Relaxed point defects in Ge2CdLi4Se6Te (Cc)

Each is one defect in a periodic cell, named by the atoms that it adds and removes. Nearby atoms may have rearranged, and its site needn't be the most stable one. Unless it was free, the lattice is the bulk crystal's, which may come from another functional.

Li in place of one Cd atom (Cd7Ge16Li33Se48Te8, charge -1), relaxed in r2SCAN:
112
Lattice="0.5911 7.2445 -10.8168 0.5911 -7.2445 -10.8168 -18.0493 0 -0.0881" pbc="T T T"
Se -2.475 -1.453 -19.193
Li -14.571 -1.341 -19.237
Li -1.808 0.965 -18.686
Se -7.515 1.144 -18.169
Li -6.458 -1.082 -17.773
Li -15.608 2.49 -17.771
Se -12.702 -1.213 -17.481
Se -3.627 2.403 -17.43
Li -2.988 -2.328 -16.879
Li -12.026 1.233 -16.912
Te 0.299 1.056 -16.804
Te -8.592 -2.522 -16.746
Ge 0.875 -1.32 -16.219
Ge -8.104 2.259 -16.223
Se -13.919 2.567 -15.896
Se -4.889 -1.029 -15.822
Ge -13.392 -2.428 -15.572
Ge -4.341 1.218 -15.555
Se -0.994 -2.422 -15.25
Se -10.023 1.212 -15.298
Se -15.308 -1.258 -14.661
Li -9.589 -1.18 -14.552
Se -6.281 2.365 -14.586
Li -0.553 2.384 -14.573
Li -5.799 -2.269 -13.78
Se -11.793 -2.15 -13.834
Li -14.86 1.331 -13.848
Se -2.777 1.481 -13.78
Li -5.814 4.969 -13.788
Se -11.802 5.089 -13.838
Cd -11.003 -4.608 -13.218
Cd -1.976 -0.98 -13.211
Cd -10.998 2.631 -13.228
Se -16.82 -4.757 -12.81
Se -7.814 -1.146 -12.757
Se -16.851 2.474 -12.814
Li -6.765 -6.174 -12.358
Li -15.814 -2.522 -12.411
Li -6.773 1.084 -12.36
Li -15.811 4.702 -12.409
Se -12.992 -6.042 -12.063
Se -12.999 1.203 -12.076
Se -3.956 -2.423 -12.016
Se -3.973 4.825 -12.031
Li -12.314 -1.241 -11.5
Li -3.282 2.398 -11.451
Li -12.316 6.003 -11.501
Li -3.249 -4.87 -11.399
Te -8.891 -4.726 -11.342
Te 0.111 -1.097 -11.287
Te -8.9 2.517 -11.338
Te 0.152 6.161 -11.299
Ge -17.454 1.357 -10.874
Ge 0.574 -5.854 -10.778
Ge -8.408 -2.273 -10.818
Ge -8.41 4.97 -10.816
Se -14.202 -2.576 -10.478
Se -14.205 4.668 -10.474
Se -5.183 -6.214 -10.434
Se -5.177 1.05 -10.426
Ge -13.686 -4.818 -10.158
Ge -13.679 2.428 -10.172
Ge -4.634 -1.186 -10.123
Ge -4.607 6.043 -10.1
Se -10.311 -1.215 -9.883
Se -10.317 6.029 -9.885
Se -1.285 -4.867 -9.781
Se -1.281 2.441 -9.834
Se -15.605 -5.971 -9.234
Se -6.558 -2.367 -9.197
Se -15.598 1.256 -9.244
Se -6.567 4.875 -9.203
Li -9.882 -6.066 -9.144
Li -0.876 -2.482 -9.106
Li -9.881 1.179 -9.143
Li -0.87 4.86 -9.09
Se -12.087 -5.101 -8.424
Se -3.064 -1.457 -8.368
Li -15.137 -1.352 -8.425
Se -12.089 2.146 -8.429
Li -6.097 2.289 -8.371
Li -6.056 -4.992 -8.341
Cd -11.292 -2.647 -7.818
Cd -2.269 1.008 -7.778
Cd -11.294 4.606 -7.816
Se -17.134 -2.477 -7.398
Se -8.103 1.144 -7.35
Se -17.136 4.735 -7.387
Li -7.066 -1.09 -6.952
Li -16.099 2.524 -6.985
Se -13.283 -1.207 -6.663
Se -4.254 2.441 -6.604
Li -12.606 1.237 -6.091
Li -3.595 -2.423 -6.043
Te -9.19 -2.525 -5.926
Te -0.17 1.102 -5.872
Ge -17.748 -1.365 -5.461
Ge -8.702 2.264 -5.409
Se -14.489 2.569 -5.06
Se -5.469 -1.044 -5.025
Ge -13.98 -2.441 -4.768
Ge -4.929 1.193 -4.714
Se -10.609 1.213 -4.472
Se -1.586 -2.426 -4.423
Se -15.891 -1.263 -3.834
Se -6.858 2.362 -3.782
Li -10.188 -1.185 -3.737
Li -1.154 2.45 -3.672
Li -15.431 1.34 -3.009
Se -3.362 1.471 -2.955
Cd -2.56 -0.996 -2.347
Se -8.42 -1.148 -1.945
